Relaxed structures from a DFT study of a free-standing 1.8 nm thick (111) film of Co (Fm-3m); 9 atomic layers

They can include metastable forms, forms that only their symmetry keeps from distorting, and reference structures, such as a clean host or a free molecule. Many lattices were held, and may come from another functional.

A film (9 Co atoms, net moment 14.7 μB), relaxed in PBEsol:
9
Lattice="2.4482 0 0 1.2241 2.1202 0 0 0 31" pbc="T T F"
Co 2.448 1.413 7.537
Co 1.224 0.707 9.474
Co 0 0 11.509
Co 2.448 1.413 13.496
Co 1.224 0.707 15.5
Co 0 0 17.504
Co 2.448 1.413 19.491
Co 1.224 0.707 21.526
Co 0 0 23.463
